Relaxed structures from a DFT study of an adlayer of SiH on Si-terminated NbSi2(10-12)

They can include metastable forms and reference structures, such as a clean host or a free molecule. Learned potentials proposed many of the starting structures, and made any amorphous part.

A slab (HNb27Si61), relaxed in rev-vdW-DF2 with the first 45 atoms held:
89
Lattice="14.3393 0 0 -4.658 10.7008 0 0 0 25" pbc="T T F"
Si 10.837 1.617 6
Si 6.56 2.243 6.037
Si -0.275 5.184 6
Si 9.787 5.81 6.037
Si 2.952 8.751 6
Si -1.325 9.377 6.037
Si 13.782 0.504 6.487
Si 2.67 4.071 6.487
Si 5.897 7.638 6.487
Nb 8.364 0.541 6.881
Si 4.105 1.081 6.863
Nb 11.592 4.108 6.881
Si 7.332 4.648 6.863
Nb 0.479 7.674 6.881
Si 10.559 8.215 6.863
Nb 0.284 2.986 7.313
Nb 3.511 6.553 7.313
Nb 6.738 10.12 7.313
Nb 1.702 0.082 7.744
Nb 4.929 3.648 7.744
Nb 8.156 7.215 7.744
Si 9.119 3.031 7.763
Si -1.993 6.598 7.763
Si 1.234 10.165 7.763
Si 12.238 1.901 8.138
Si 1.126 5.468 8.138
Si 4.353 9.035 8.138
Si 6.803 2.023 8.588
Si 2.526 2.649 8.626
Si 10.03 5.59 8.588
Si 5.753 6.216 8.626
Si -1.082 9.157 8.588
Si 8.981 9.783 8.626
Si 9.748 0.911 9.076
Si -1.364 4.478 9.076
Si 1.863 8.045 9.076
Nb 4.331 0.947 9.47
Si 0.071 1.487 9.451
Nb 7.558 4.514 9.47
Si 3.298 5.054 9.451
Nb 10.785 8.081 9.47
Si 6.525 8.621 9.451
Nb 10.589 3.393 9.901
Nb -0.523 6.96 9.901
Nb 2.704 10.526 9.901
Nb 12.004 0.487 10.303
Si 5.08 3.426 10.324
Nb 0.895 4.062 10.31
Si 8.303 6.998 10.321
Nb 4.117 7.636 10.308
Si -2.793 10.557 10.321
Si 8.218 2.293 10.71
Si 11.448 5.868 10.713
Si 0.332 9.44 10.713
Si 12.85 3.036 11.147
Si 5.943 5.999 11.238
Si 1.721 6.635 11.176
Si 4.946 10.198 11.182
Si 2.725 2.43 11.252
Si 9.175 9.572 11.255
Si 8.948 4.883 11.626
Si 5.711 1.334 11.712
Si -2.18 8.447 11.717
Nb 0.315 1.374 12.043
Nb 3.534 4.954 12.039
Nb 6.761 8.515 12.03
Si 10.486 1.901 12.228
Si -0.657 5.461 12.199
Si 2.569 9.039 12.218
Nb 3.362 0.201 12.406
Nb 6.585 3.791 12.409
Nb 9.805 7.321 12.428
Si 12.281 0.217 12.948
Nb 7.967 0.89 12.875
Si 1.15 3.819 12.944
Nb 11.201 4.456 12.857
Si 4.356 7.372 12.948
Nb 0.08 8.023 12.871
Si 4.19 2.642 13.206
Si 7.503 6.258 13.223
Si -3.674 9.771 13.203
Si 12.872 2.645 13.554
Si 8.88 3.309 13.57
Si 1.717 6.193 13.579
Si -2.17 6.855 13.649
Si 4.925 9.739 13.583
Si 1.041 10.436 13.612
Si 9.481 5.594 14.508
H 9.501 5.798 15.994

A slab (HNb27Si61), relaxed in rev-vdW-DF2 with the first 45 atoms held:
89
Lattice="14.3393 0 0 -4.658 10.7008 0 0 0 25" pbc="T T F"
Si 10.837 1.617 6
Si 6.56 2.243 6.037
Si -0.275 5.184 6
Si 9.787 5.81 6.037
Si 2.952 8.751 6
Si -1.325 9.377 6.037
Si 13.782 0.504 6.487
Si 2.67 4.071 6.487
Si 5.897 7.638 6.487
Nb 8.364 0.541 6.881
Si 4.105 1.081 6.863
Nb 11.592 4.108 6.881
Si 7.332 4.648 6.863
Nb 0.479 7.674 6.881
Si 10.559 8.215 6.863
Nb 0.284 2.986 7.313
Nb 3.511 6.553 7.313
Nb 6.738 10.12 7.313
Nb 1.702 0.082 7.744
Nb 4.929 3.648 7.744
Nb 8.156 7.215 7.744
Si 9.119 3.031 7.763
Si -1.993 6.598 7.763
Si 1.234 10.165 7.763
Si 12.238 1.901 8.138
Si 1.126 5.468 8.138
Si 4.353 9.035 8.138
Si 6.803 2.023 8.588
Si 2.526 2.649 8.626
Si 10.03 5.59 8.588
Si 5.753 6.216 8.626
Si -1.082 9.157 8.588
Si 8.981 9.783 8.626
Si 9.748 0.911 9.076
Si -1.364 4.478 9.076
Si 1.863 8.045 9.076
Nb 4.331 0.947 9.47
Si 0.071 1.487 9.451
Nb 7.558 4.514 9.47
Si 3.298 5.054 9.451
Nb 10.785 8.081 9.47
Si 6.525 8.621 9.451
Nb 10.589 3.393 9.901
Nb -0.523 6.96 9.901
Nb 2.704 10.526 9.901
Nb 12.016 0.487 10.35
Si 5.084 3.427 10.32
Nb 0.894 4.055 10.308
Si 8.307 6.998 10.325
Nb 4.11 7.625 10.302
Si -2.78 10.572 10.315
Si 8.223 2.305 10.716
Si 11.464 5.864 10.703
Si 0.335 9.438 10.713
Si 12.822 3.068 11.183
Si 5.959 6.006 11.249
Si 1.721 6.629 11.175
Si 9.239 9.576 11.166
Si 4.949 10.213 11.187
Si 2.739 2.434 11.253
Si 5.708 1.333 11.708
Si 8.937 4.893 11.701
Si -2.178 8.441 11.721
Nb 0.322 1.419 12.024
Nb 3.534 4.949 12.041
Nb 6.779 8.522 12.049
Si 10.44 1.907 12.24
Si -0.649 5.479 12.214
Si 2.581 9.037 12.205
Nb 3.361 0.199 12.416
Nb 6.57 3.774 12.406
Nb 9.784 7.355 12.409
Nb 7.965 0.882 12.868
Si 1.142 3.825 12.944
Nb 11.188 4.464 12.865
Si 4.398 7.349 12.936
Nb 0.072 8.022 12.867
Si 12.329 0.358 12.981
Si 4.186 2.626 13.222
Si 7.422 6.164 13.231
Si -3.692 9.821 13.201
Si 12.904 2.724 13.608
Si 8.91 3.303 13.608
Si 1.705 6.187 13.576
Si -2.195 6.848 13.608
Si 4.903 9.707 13.584
Si 1.032 10.423 13.592
Si 8.496 9.056 14.054
H 8.197 9.033 15.524

A slab (HNb27Si61), relaxed in rev-vdW-DF2 with the first 45 atoms held:
89
Lattice="14.3393 0 0 -4.658 10.7008 0 0 0 25" pbc="T T F"
Si 10.837 1.617 6
Si 6.56 2.243 6.037
Si -0.275 5.184 6
Si 9.787 5.81 6.037
Si 2.952 8.751 6
Si -1.325 9.377 6.037
Si 13.782 0.504 6.487
Si 2.67 4.071 6.487
Si 5.897 7.638 6.487
Nb 8.364 0.541 6.881
Si 4.105 1.081 6.863
Nb 11.592 4.108 6.881
Si 7.332 4.648 6.863
Nb 0.479 7.674 6.881
Si 10.559 8.215 6.863
Nb 0.284 2.986 7.313
Nb 3.511 6.553 7.313
Nb 6.738 10.12 7.313
Nb 1.702 0.082 7.744
Nb 4.929 3.648 7.744
Nb 8.156 7.215 7.744
Si 9.119 3.031 7.763
Si -1.993 6.598 7.763
Si 1.234 10.165 7.763
Si 12.238 1.901 8.138
Si 1.126 5.468 8.138
Si 4.353 9.035 8.138
Si 6.803 2.023 8.588
Si 2.526 2.649 8.626
Si 10.03 5.59 8.588
Si 5.753 6.216 8.626
Si -1.082 9.157 8.588
Si 8.981 9.783 8.626
Si 9.748 0.911 9.076
Si -1.364 4.478 9.076
Si 1.863 8.045 9.076
Nb 4.331 0.947 9.47
Si 0.071 1.487 9.451
Nb 7.558 4.514 9.47
Si 3.298 5.054 9.451
Nb 10.785 8.081 9.47
Si 6.525 8.621 9.451
Nb 10.589 3.393 9.901
Nb -0.523 6.96 9.901
Nb 2.704 10.526 9.901
Nb 12.009 0.499 10.308
Si 5.089 3.426 10.322
Nb 0.889 4.06 10.303
Si 8.319 7.007 10.316
Si -2.796 10.557 10.317
Nb 4.124 7.624 10.364
Si 8.225 2.297 10.713
Si 11.448 5.871 10.705
Si 0.336 9.433 10.712
Si 2.712 2.407 11.236
Si 12.837 3.057 11.155
Si 1.699 6.627 11.175
Si 9.204 9.562 11.235
Si 4.933 10.157 11.239
Si 5.95 6.009 11.291
Si 5.712 1.325 11.717
Si 8.933 4.877 11.696
Si -2.18 8.466 11.711
Nb 0.296 1.374 12.05
Nb 3.491 4.908 12.005
Nb 6.82 8.549 12.01
Si 10.445 1.956 12.179
Si -0.679 5.474 12.192
Si 2.534 9.083 12.219
Nb 3.355 0.198 12.409
Nb 6.577 3.767 12.412
Nb 9.823 7.327 12.401
Si 12.252 0.389 12.925
Nb 7.983 0.905 12.876
Si 1.134 3.811 12.933
Nb 11.181 4.474 12.861
Nb 0.07 8.018 12.862
Si 3.953 7.271 13.056
Si 4.18 2.631 13.195
Si -3.699 9.756 13.218
Si 7.409 6.274 13.259
Si 12.946 2.787 13.574
Si 8.914 3.314 13.622
Si 1.668 6.137 13.591
Si -2.2 6.879 13.608
Si 1.027 10.456 13.631
Si 5.417 10.181 13.689
Si 5.768 7.846 14.34
H 5.859 7.722 15.823

A slab (H3Nb27Si63), relaxed in rev-vdW-DF2 with the first 45 atoms held:
93
Lattice="14.3393 0 0 -4.658 10.7008 0 0 0 25" pbc="T T F"
Si 10.837 1.617 6
Si 6.56 2.243 6.037
Si -0.275 5.184 6
Si 9.787 5.81 6.037
Si 2.952 8.751 6
Si -1.325 9.377 6.037
Si 13.782 0.504 6.487
Si 2.67 4.071 6.487
Si 5.897 7.638 6.487
Nb 8.364 0.541 6.881
Si 4.105 1.081 6.863
Nb 11.592 4.108 6.881
Si 7.332 4.648 6.863
Nb 0.479 7.674 6.881
Si 10.559 8.215 6.863
Nb 0.284 2.986 7.313
Nb 3.511 6.553 7.313
Nb 6.738 10.12 7.313
Nb 1.702 0.082 7.744
Nb 4.929 3.648 7.744
Nb 8.156 7.215 7.744
Si 9.119 3.031 7.763
Si -1.993 6.598 7.763
Si 1.234 10.165 7.763
Si 12.238 1.901 8.138
Si 1.126 5.468 8.138
Si 4.353 9.035 8.138
Si 6.803 2.023 8.588
Si 2.526 2.649 8.626
Si 10.03 5.59 8.588
Si 5.753 6.216 8.626
Si -1.082 9.157 8.588
Si 8.981 9.783 8.626
Si 9.748 0.911 9.076
Si -1.364 4.478 9.076
Si 1.863 8.045 9.076
Nb 4.331 0.947 9.47
Si 0.071 1.487 9.451
Nb 7.558 4.514 9.47
Si 3.298 5.054 9.451
Nb 10.785 8.081 9.47
Si 6.525 8.621 9.451
Nb 10.589 3.393 9.901
Nb -0.523 6.96 9.901
Nb 2.704 10.526 9.901
Nb 12.007 0.475 10.342
Si 5.096 3.446 10.315
Nb 0.894 4.042 10.341
Si 8.323 7.013 10.315
Nb 4.122 7.609 10.341
Si -2.789 10.58 10.315
Si 8.231 2.294 10.708
Si 11.458 5.861 10.708
Si 0.346 9.428 10.708
Si 2.81 2.458 11.175
Si 12.819 3.068 11.186
Si 6.038 6.025 11.176
Si 1.707 6.636 11.186
Si 9.264 9.591 11.175
Si 4.934 10.202 11.186
Si 5.705 1.298 11.694
Si 8.931 4.865 11.695
Si -2.181 8.432 11.696
Nb 0.341 1.429 12.038
Nb 3.568 4.996 12.038
Nb 6.795 8.563 12.038
Si 10.429 1.918 12.215
Si -0.682 5.485 12.215
Si 2.544 9.052 12.215
Nb 3.296 0.209 12.43
Nb 6.523 3.776 12.43
Nb 9.75 7.343 12.43
Nb 7.941 0.886 12.865
Nb 11.168 4.453 12.865
Nb 0.056 8.02 12.865
Si 12.298 0.354 12.981
Si 1.184 3.922 12.981
Si 4.411 7.489 12.981
Si 4.249 2.634 13.252
Si 7.477 6.201 13.252
Si -3.637 9.768 13.252
Si 12.866 2.685 13.613
Si 8.899 3.283 13.598
Si 1.755 6.253 13.613
Si -2.212 6.848 13.598
Si 4.982 9.819 13.613
Si 1.014 10.417 13.598
Si 2.1 1.97 14.065
Si 5.328 5.538 14.065
Si 8.554 9.103 14.065
H 1.744 1.914 15.522
H 4.972 5.481 15.522
H 8.198 9.047 15.522

A slab (H3Nb27Si63), relaxed in rev-vdW-DF2 with the first 45 atoms held:
93
Lattice="14.3393 0 0 -4.658 10.7008 0 0 0 25" pbc="T T F"
Si 10.837 1.617 6
Si 6.56 2.243 6.037
Si -0.275 5.184 6
Si 9.787 5.81 6.037
Si 2.952 8.751 6
Si -1.325 9.377 6.037
Si 13.782 0.504 6.487
Si 2.67 4.071 6.487
Si 5.897 7.638 6.487
Nb 8.364 0.541 6.881
Si 4.105 1.081 6.863
Nb 11.592 4.108 6.881
Si 7.332 4.648 6.863
Nb 0.479 7.674 6.881
Si 10.559 8.215 6.863
Nb 0.284 2.986 7.313
Nb 3.511 6.553 7.313
Nb 6.738 10.12 7.313
Nb 1.702 0.082 7.744
Nb 4.929 3.648 7.744
Nb 8.156 7.215 7.744
Si 9.119 3.031 7.763
Si -1.993 6.598 7.763
Si 1.234 10.165 7.763
Si 12.238 1.901 8.138
Si 1.126 5.468 8.138
Si 4.353 9.035 8.138
Si 6.803 2.023 8.588
Si 2.526 2.649 8.626
Si 10.03 5.59 8.588
Si 5.753 6.216 8.626
Si -1.082 9.157 8.588
Si 8.981 9.783 8.626
Si 9.748 0.911 9.076
Si -1.364 4.478 9.076
Si 1.863 8.045 9.076
Nb 4.331 0.947 9.47
Si 0.071 1.487 9.451
Nb 7.558 4.514 9.47
Si 3.298 5.054 9.451
Nb 10.785 8.081 9.47
Si 6.525 8.621 9.451
Nb 10.589 3.393 9.901
Nb -0.523 6.96 9.901
Nb 2.704 10.526 9.901
Nb 12.017 0.483 10.349
Si 5.069 3.44 10.308
Nb 0.881 4.055 10.299
Si 8.331 7.007 10.322
Nb 4.125 7.619 10.345
Si -2.786 10.572 10.32
Si 8.237 2.296 10.709
Si 11.454 5.861 10.711
Si 0.333 9.432 10.719
Si 2.739 2.441 11.243
Si 12.814 3.059 11.18
Si 6.032 6.035 11.179
Si 1.726 6.621 11.172
Si 9.25 9.578 11.162
Si 4.95 10.194 11.172
Si 5.72 1.328 11.623
Si 8.92 4.861 11.733
Si -2.182 8.444 11.719
Nb 0.321 1.42 12.023
Nb 6.79 8.561 12.007
Nb 3.575 4.938 12.084
Si 10.411 1.904 12.222
Si -0.66 5.474 12.206
Si 2.579 9.019 12.23
Nb 3.348 0.218 12.429
Nb 6.541 3.772 12.397
Nb 9.771 7.348 12.445
Nb 7.962 0.859 12.847
Si 1.134 3.818 12.937
Nb 11.165 4.458 12.879
Nb 0.069 8.011 12.875
Si 12.31 0.356 12.993
Si 4.453 7.433 13
Si -3.71 9.82 13.214
Si 4.237 2.622 13.286
Si 7.447 6.259 13.266
Si 12.886 2.71 13.602
Si 1.711 6.183 13.579
Si -2.184 6.846 13.614
Si 4.977 9.757 13.603
Si 1.009 10.449 13.554
Si 8.889 3.266 13.688
Si 5.356 5.416 14.093
Si 8.464 9.032 14.058
Si 6.454 2.213 14.498
H 8.13 9.005 15.52
H 5.054 5.307 15.558
H 6.425 2.423 15.983

A slab (H3Nb27Si63), relaxed in rev-vdW-DF2 with the first 45 atoms held:
93
Lattice="14.3393 0 0 -4.658 10.7008 0 0 0 25" pbc="T T F"
Si 10.837 1.617 6
Si 6.56 2.243 6.037
Si -0.275 5.184 6
Si 9.787 5.81 6.037
Si 2.952 8.751 6
Si -1.325 9.377 6.037
Si 13.782 0.504 6.487
Si 2.67 4.071 6.487
Si 5.897 7.638 6.487
Nb 8.364 0.541 6.881
Si 4.105 1.081 6.863
Nb 11.592 4.108 6.881
Si 7.332 4.648 6.863
Nb 0.479 7.674 6.881
Si 10.559 8.215 6.863
Nb 0.284 2.986 7.313
Nb 3.511 6.553 7.313
Nb 6.738 10.12 7.313
Nb 1.702 0.082 7.744
Nb 4.929 3.648 7.744
Nb 8.156 7.215 7.744
Si 9.119 3.031 7.763
Si -1.993 6.598 7.763
Si 1.234 10.165 7.763
Si 12.238 1.901 8.138
Si 1.126 5.468 8.138
Si 4.353 9.035 8.138
Si 6.803 2.023 8.588
Si 2.526 2.649 8.626
Si 10.03 5.59 8.588
Si 5.753 6.216 8.626
Si -1.082 9.157 8.588
Si 8.981 9.783 8.626
Si 9.748 0.911 9.076
Si -1.364 4.478 9.076
Si 1.863 8.045 9.076
Nb 4.331 0.947 9.47
Si 0.071 1.487 9.451
Nb 7.558 4.514 9.47
Si 3.298 5.054 9.451
Nb 10.785 8.081 9.47
Si 6.525 8.621 9.451
Nb 10.589 3.393 9.901
Nb -0.523 6.96 9.901
Nb 2.704 10.526 9.901
Nb 11.991 0.487 10.297
Si 5.089 3.444 10.327
Nb 0.894 4.055 10.349
Si 8.331 7.004 10.313
Nb 4.133 7.616 10.348
Si -2.811 10.558 10.312
Si 8.229 2.296 10.706
Si 11.442 5.874 10.715
Si 0.355 9.418 10.706
Si 2.789 2.439 11.15
Si 12.827 3.065 11.167
Si 6.011 6.014 11.162
Si 1.72 6.634 11.2
Si 4.943 10.171 11.16
Si 9.194 9.582 11.26
Si 5.714 1.298 11.632
Si 8.926 4.866 11.718
Si -2.179 8.46 11.706
Nb 6.781 8.546 12.021
Nb 0.323 1.389 12.052
Nb 3.565 4.954 12.05
Si 10.451 1.9 12.196
Si -0.691 5.487 12.218
Si 2.556 9.058 12.254
Nb 3.287 0.219 12.4
Nb 9.795 7.333 12.418
Nb 6.554 3.78 12.457
Si 12.27 0.266 12.93
Nb 7.955 0.912 12.865
Nb 11.178 4.458 12.868
Nb 0.075 8.02 12.869
Si 1.159 3.897 12.987
Si 4.44 7.491 12.998
Si 7.405 6.257 13.2
Si -3.686 9.715 13.25
Si 4.192 2.61 13.342
Si 12.832 2.641 13.571
Si 8.951 3.282 13.648
Si 1.733 6.208 13.63
Si -2.196 6.882 13.622
Si 5.026 9.855 13.594
Si 0.944 10.474 13.616
Si 2.022 1.912 14.078
Si 5.242 5.457 14.069
Si 6.206 2.029 14.534
H 1.688 1.862 15.54
H 4.94 5.436 15.54
H 6.338 2.294 16.005

A slab (H3Nb27Si63), relaxed in rev-vdW-DF2 with the first 45 atoms held:
93
Lattice="14.3393 0 0 -4.658 10.7008 0 0 0 25" pbc="T T F"
Si 10.837 1.617 6
Si 6.56 2.243 6.037
Si -0.275 5.184 6
Si 9.787 5.81 6.037
Si 2.952 8.751 6
Si -1.325 9.377 6.037
Si 13.782 0.504 6.487
Si 2.67 4.071 6.487
Si 5.897 7.638 6.487
Nb 8.364 0.541 6.881
Si 4.105 1.081 6.863
Nb 11.592 4.108 6.881
Si 7.332 4.648 6.863
Nb 0.479 7.674 6.881
Si 10.559 8.215 6.863
Nb 0.284 2.986 7.313
Nb 3.511 6.553 7.313
Nb 6.738 10.12 7.313
Nb 1.702 0.082 7.744
Nb 4.929 3.648 7.744
Nb 8.156 7.215 7.744
Si 9.119 3.031 7.763
Si -1.993 6.598 7.763
Si 1.234 10.165 7.763
Si 12.238 1.901 8.138
Si 1.126 5.468 8.138
Si 4.353 9.035 8.138
Si 6.803 2.023 8.588
Si 2.526 2.649 8.626
Si 10.03 5.59 8.588
Si 5.753 6.216 8.626
Si -1.082 9.157 8.588
Si 8.981 9.783 8.626
Si 9.748 0.911 9.076
Si -1.364 4.478 9.076
Si 1.863 8.045 9.076
Nb 4.331 0.947 9.47
Si 0.071 1.487 9.451
Nb 7.558 4.514 9.47
Si 3.298 5.054 9.451
Nb 10.785 8.081 9.47
Si 6.525 8.621 9.451
Nb 10.589 3.393 9.901
Nb -0.523 6.96 9.901
Nb 2.704 10.526 9.901
Nb 12.018 0.483 10.349
Si 5.066 3.439 10.305
Nb 0.881 4.053 10.299
Si 8.332 7.008 10.322
Nb 4.124 7.618 10.346
Si -2.786 10.573 10.322
Si 8.238 2.295 10.711
Si 11.453 5.86 10.712
Si 0.334 9.434 10.721
Si 2.742 2.443 11.248
Si 12.813 3.059 11.18
Si 6.034 6.038 11.181
Si 1.726 6.619 11.171
Si 9.25 9.577 11.162
Si 4.95 10.196 11.173
Si 5.723 1.33 11.625
Si 8.916 4.86 11.736
Si -2.181 8.445 11.719
Nb 0.322 1.42 12.022
Nb 6.79 8.562 12.002
Nb 3.577 4.938 12.082
Si 10.409 1.906 12.223
Si -0.66 5.473 12.204
Si 2.578 9.014 12.227
Nb 3.35 0.218 12.434
Nb 6.534 3.777 12.396
Nb 9.774 7.348 12.445
Nb 7.965 0.85 12.847
Si 1.138 3.818 12.936
Nb 11.162 4.457 12.88
Nb 0.07 8.008 12.874
Si 12.312 0.351 12.994
Si 4.452 7.428 13.004
Si -3.718 9.819 13.214
Si 4.244 2.61 13.288
Si 7.452 6.272 13.273
Si 12.882 2.704 13.601
Si 1.717 6.185 13.578
Si -2.184 6.845 13.611
Si 4.979 9.748 13.602
Si 1.014 10.446 13.553
Si 8.883 3.264 13.699
Si 5.372 5.421 14.097
Si 8.447 9.016 14.057
Si 6.55 2.266 14.506
H 8.107 8.993 15.517
H 5.057 5.293 15.558
H 6.475 2.467 15.989

A slab (H6Nb27Si66), relaxed in rev-vdW-DF2 with the first 45 atoms held:
99
Lattice="14.3393 0 0 -4.658 10.7008 0 0 0 25" pbc="T T F"
Si 10.837 1.617 6
Si 6.56 2.243 6.037
Si -0.275 5.184 6
Si 9.787 5.81 6.037
Si 2.952 8.751 6
Si -1.325 9.377 6.037
Si 13.782 0.504 6.487
Si 2.67 4.071 6.487
Si 5.897 7.638 6.487
Nb 8.364 0.541 6.881
Si 4.105 1.081 6.863
Nb 11.592 4.108 6.881
Si 7.332 4.648 6.863
Nb 0.479 7.674 6.881
Si 10.559 8.215 6.863
Nb 0.284 2.986 7.313
Nb 3.511 6.553 7.313
Nb 6.738 10.12 7.313
Nb 1.702 0.082 7.744
Nb 4.929 3.648 7.744
Nb 8.156 7.215 7.744
Si 9.119 3.031 7.763
Si -1.993 6.598 7.763
Si 1.234 10.165 7.763
Si 12.238 1.901 8.138
Si 1.126 5.468 8.138
Si 4.353 9.035 8.138
Si 6.803 2.023 8.588
Si 2.526 2.649 8.626
Si 10.03 5.59 8.588
Si 5.753 6.216 8.626
Si -1.082 9.157 8.588
Si 8.981 9.783 8.626
Si 9.748 0.911 9.076
Si -1.364 4.478 9.076
Si 1.863 8.045 9.076
Nb 4.331 0.947 9.47
Si 0.071 1.487 9.451
Nb 7.558 4.514 9.47
Si 3.298 5.054 9.451
Nb 10.785 8.081 9.47
Si 6.525 8.621 9.451
Nb 10.589 3.393 9.901
Nb -0.523 6.96 9.901
Nb 2.704 10.526 9.901
Nb 12.008 0.488 10.345
Si 5.082 3.434 10.317
Nb 0.895 4.055 10.345
Si 8.309 7.001 10.316
Nb 4.122 7.622 10.345
Si -2.803 10.568 10.317
Si 8.239 2.284 10.703
Si 11.466 5.851 10.703
Si 0.354 9.418 10.703
Si 2.785 2.437 11.15
Si 12.833 3.053 11.179
Si 6.012 6.004 11.15
Si 1.721 6.62 11.18
Si 9.239 9.571 11.15
Si 4.948 10.187 11.18
Si 5.706 1.295 11.641
Si 8.934 4.862 11.641
Si -2.179 8.429 11.641
Nb 0.334 1.385 12.038
Nb 3.562 4.952 12.038
Nb 6.789 8.519 12.037
Si 10.44 1.93 12.233
Si -0.673 5.496 12.233
Si 2.555 9.063 12.233
Nb 3.292 0.194 12.434
Nb 6.519 3.761 12.434
Nb 9.746 7.328 12.434
Nb 7.963 0.943 12.886
Nb 11.19 4.51 12.886
Nb 0.078 8.076 12.887
Si 12.306 0.327 12.997
Si 1.194 3.892 12.997
Si 4.423 7.46 12.997
Si 4.136 2.635 13.344
Si 7.363 6.202 13.342
Si -3.748 9.769 13.343
Si 12.867 2.673 13.607
Si 8.868 3.347 13.637
Si 1.753 6.238 13.607
Si -2.244 6.914 13.637
Si 4.982 9.806 13.607
Si 0.984 10.481 13.636
Si 1.972 1.83 14.093
Si 5.199 5.398 14.094
Si 8.426 8.966 14.093
Si 6.119 2.004 14.566
Si 9.346 5.569 14.565
Si -1.766 9.136 14.566
H 1.636 1.775 15.556
H 4.863 5.341 15.557
H 8.09 8.91 15.556
H 6.299 2.28 16.032
H 9.527 5.843 16.031
H -1.585 9.411 16.032

A slab (H6Nb27Si66), relaxed in rev-vdW-DF2 with the first 45 atoms held:
99
Lattice="14.3393 0 0 -4.658 10.7008 0 0 0 25" pbc="T T F"
Si 10.837 1.617 6
Si 6.56 2.243 6.037
Si -0.275 5.184 6
Si 9.787 5.81 6.037
Si 2.952 8.751 6
Si -1.325 9.377 6.037
Si 13.782 0.504 6.487
Si 2.67 4.071 6.487
Si 5.897 7.638 6.487
Nb 8.364 0.541 6.881
Si 4.105 1.081 6.863
Nb 11.592 4.108 6.881
Si 7.332 4.648 6.863
Nb 0.479 7.674 6.881
Si 10.559 8.215 6.863
Nb 0.284 2.986 7.313
Nb 3.511 6.553 7.313
Nb 6.738 10.12 7.313
Nb 1.702 0.082 7.744
Nb 4.929 3.648 7.744
Nb 8.156 7.215 7.744
Si 9.119 3.031 7.763
Si -1.993 6.598 7.763
Si 1.234 10.165 7.763
Si 12.238 1.901 8.138
Si 1.126 5.468 8.138
Si 4.353 9.035 8.138
Si 6.803 2.023 8.588
Si 2.526 2.649 8.626
Si 10.03 5.59 8.588
Si 5.753 6.216 8.626
Si -1.082 9.157 8.588
Si 8.981 9.783 8.626
Si 9.748 0.911 9.076
Si -1.364 4.478 9.076
Si 1.863 8.045 9.076
Nb 4.331 0.947 9.47
Si 0.071 1.487 9.451
Nb 7.558 4.514 9.47
Si 3.298 5.054 9.451
Nb 10.785 8.081 9.47
Si 6.525 8.621 9.451
Nb 10.589 3.393 9.901
Nb -0.523 6.96 9.901
Nb 2.704 10.526 9.901
Nb 12.013 0.485 10.344
Si 5.081 3.423 10.31
Nb 0.883 4.053 10.298
Si 8.314 7.003 10.325
Nb 4.126 7.625 10.345
Si -2.797 10.569 10.321
Si 8.231 2.285 10.71
Si 11.469 5.848 10.695
Si 0.34 9.428 10.72
Si 2.72 2.405 11.221
Si 12.83 3.036 11.167
Si 6.018 6.009 11.154
Si 1.725 6.621 11.16
Si 9.25 9.581 11.163
Si 4.957 10.194 11.192
Si 8.935 4.865 11.64
Si -2.172 8.422 11.635
Si 5.684 1.287 11.692
Nb 0.324 1.392 12.03
Nb 6.797 8.519 12.04
Nb 3.537 4.957 12.057
Si 10.443 1.925 12.245
Si -0.647 5.478 12.217
Si 2.58 9.035 12.194
Nb 6.526 3.759 12.41
Nb 3.323 0.147 12.505
Nb 9.764 7.34 12.452
Nb 7.962 0.914 12.881
Si 1.152 3.821 12.934
Nb 11.189 4.512 12.874
Nb 0.095 8.049 12.879
Si 12.325 0.351 12.99
Si 4.421 7.411 13.005
Si 4.115 2.782 13.252
Si -3.719 9.793 13.326
Si 7.354 6.211 13.357
Si 12.91 2.732 13.598
Si 8.873 3.336 13.634
Si 1.734 6.217 13.578
Si -2.219 6.874 13.617
Si 4.92 9.732 13.621
Si 1.061 10.409 13.717
Si 5.237 5.321 14.106
Si 8.441 9.002 14.092
Si -1.701 9.089 14.546
Si 6.308 2.141 14.573
Si 9.33 5.555 14.563
Si 4.01 1.14 14.837
H 4.901 5.271 15.569
H 8.107 8.955 15.556
H 6.614 2.477 16.006
H 9.526 5.836 16.027
H -1.543 9.287 16.027
H 3.514 1.305 16.236
